Relaxed surfaces of CaZn2Ge2 (I4/mmm)

Miller indices refer to the conventional cell with roughly a = 4.2 Å, c = 10.8 Å. A slab's termination, or an adsorbate's site, needn't be the most stable one. Unless it was free, the lattice is the bulk crystal's, which may come from another functional.

A (103) slab (6 Ca, 12 Ge and 12 Zn atoms), relaxed in r2SCAN+rVV10 with the first 10 atoms held:
30
Lattice="4.2371 0 0 -2.1186 8.2567 0 0 0 29.8957" pbc="T T F"
Zn 0 3.416 12.919
Ge 0 0.891 13.194
Ca 0 6.728 13.596
Ge 2.119 4.309 13.997
Zn 2.119 1.785 14.272
Zn 0 0.154 15.624
Ge 2.119 5.886 15.899
Ca 0 3.467 16.3
Ge 2.119 1.047 16.701
Zn 0 6.78 16.976
Ge 0 7.188 7.587
Zn 2.119 1.382 7.877
Ca 2.119 4.941 8.186
Ge 0 2.622 8.394
Zn 2.119 8.214 8.772
Zn 0 6.732 10.098
Ge 0 4.11 10.458
Ca 2.119 1.681 10.919
Ge 2.119 7.576 11.31
Zn 2.119 5.054 11.539
Zn 2.119 5.141 18.357
Ge 2.119 2.619 18.585
Ca 0 0.258 18.977
Ge 0 6.085 19.438
Zn 0 3.464 19.798
Zn 2.119 1.982 21.124
Ge 0 7.573 21.502
Ca 2.119 5.255 21.71
Zn 0 0.557 22.018
Ge 0 3.008 22.308

A (001) slab (6 Ca, 12 Ge and 12 Zn atoms), relaxed in r2SCAN+rVV10 with the first 12 atoms held:
30
Lattice="4.2371 0 0 0 8.4743 0 0 0 30.8313" pbc="T T F"
Ca 2.119 2.119 12.78
Ca 2.119 6.356 12.78
Ge 0 0 14.016
Ge 0 4.237 14.016
Zn 2.119 0 15.416
Zn 0 2.119 15.416
Zn 2.119 4.237 15.416
Zn 0 6.356 15.416
Ge 2.119 2.119 16.815
Ge 2.119 6.356 16.815
Ca 0 0 18.051
Ca 0 4.237 18.051
Ca 0 8.472 7.84
Ge 2.119 2.056 8.621
Ge 2.119 6.414 8.608
Zn 2.119 4.238 9.964
Zn 0 2.162 10.096
Zn 0 6.31 10.086
Zn 2.119 8.467 10.227
Ge 0 4.239 11.557
Ge 0 8.468 11.604
Ge 2.119 6.362 19.227
Ge 2.119 2.116 19.274
Zn 0 6.363 20.605
Zn 2.119 0.046 20.745
Zn 2.119 4.193 20.736
Zn 0 2.117 20.867
Ge 0 4.3 22.211
Ge 0 8.416 22.224
Ca 2.119 6.358 22.991

A (112) slab (6 Ca, 12 Ge and 12 Zn atoms), relaxed in r2SCAN+rVV10 with the first 10 atoms held:
30
Lattice="5.9922 0 0 0 6.0625 0 0 0 29.2647" pbc="T T F"
Ge 0 0.546 12.719
Ca 2.996 1.62 13.33
Zn 1.498 4.652 13.33
Zn 4.494 4.652 13.33
Ge 0 2.695 13.941
Ge 2.996 5.128 15.324
Ca 0 0.14 15.935
Zn 1.498 3.171 15.935
Zn 4.494 3.171 15.935
Ge 2.996 1.214 16.545
Ge 0 3.168 7.476
Zn 1.652 1.377 8.088
Zn 4.34 1.377 8.088
Ca 2.996 4.318 8.074
Ge 0 5.501 8.426
Ge 2.996 1.904 10.217
Zn 1.373 6.05 10.625
Zn 4.619 6.05 10.625
Ca 0 3.018 10.692
Ge 2.996 4.168 11.273
Ge 0 3.655 17.991
Zn 1.623 1.773 18.64
Zn 4.369 1.773 18.64
Ca 2.996 4.805 18.573
Ge 0 5.919 19.047
Ge 2.996 2.322 20.838
Zn 1.344 0.383 21.177
Zn 4.648 0.383 21.177
Ca 0 3.505 21.19
Ge 2.996 4.655 21.788

A (114) slab (12 Ca, 24 Ge and 24 Zn atoms), relaxed in r2SCAN+rVV10 with the first 22 atoms held:
60
Lattice="8.5241 0 0 -4.2124 11.2197 0 0 0 26.8924" pbc="T T F"
Ca 2.206 4.028 11.467
Ca 0.099 9.638 11.467
Ge 4.023 1.51 12.395
Ge 1.917 7.12 12.395
Zn 6.468 0.828 12.457
Ge -0.665 2.951 12.518
Zn 5.415 3.633 12.457
Zn 4.361 6.438 12.457
Ge -2.771 8.561 12.518
Zn 3.308 9.243 12.457
Ca 1.153 0.433 13.446
Ca -0.954 6.043 13.446
Zn 4.361 0.037 14.436
Zn 3.308 2.842 14.436
Ge 0.863 3.524 14.374
Zn 2.255 5.647 14.436
Zn 1.202 8.452 14.436
Ge -1.243 9.134 14.374
Ge 4.7 4.965 14.497
Ge 2.594 10.575 14.497
Ca 6.517 2.447 15.425
Ca 4.411 8.057 15.425
Ca 4.19 11.184 7.729
Ge -0.463 2.926 8.215
Ge -2.604 8.731 8.196
Ge 3.463 4.458 8.384
Ge 1.385 10.17 8.37
Zn -1.087 10.75 8.627
Zn 2.016 2.424 8.677
Zn 1.043 4.878 8.744
Zn -0.186 8.242 8.702
Ca 5.222 2.007 9.317
Ca 3.131 7.522 9.286
Zn -1.092 4.348 10.296
Ge 4.986 5.084 10.319
Zn -2.173 7.253 10.298
Zn -0.022 1.66 10.429
Zn -3.12 9.938 10.424
Ge 2.866 10.669 10.413
Ge 0.324 6.539 10.504
Ge 2.447 0.899 10.62
Ge 6.276 5.576 16.272
Ge 4.186 11.156 16.388
Zn 0.221 4.816 16.463
Ge 1.644 7.026 16.479
Zn -0.894 7.757 16.469
Ge 3.737 1.391 16.573
Zn 1.291 2.127 16.596
Zn -1.841 10.442 16.595
Ca 3.501 4.468 17.575
Ca 1.379 10.173 17.606
Zn 7.68 1.598 18.148
Zn 6.707 4.051 18.216
Zn 4.697 9.453 18.19
Zn 5.598 6.945 18.266
Ge 5.26 2.017 18.509
Ge 3.126 7.525 18.522
Ge 0.662 3.549 18.678
Ge -1.409 8.964 18.697
Ca 0.32 6.511 19.163
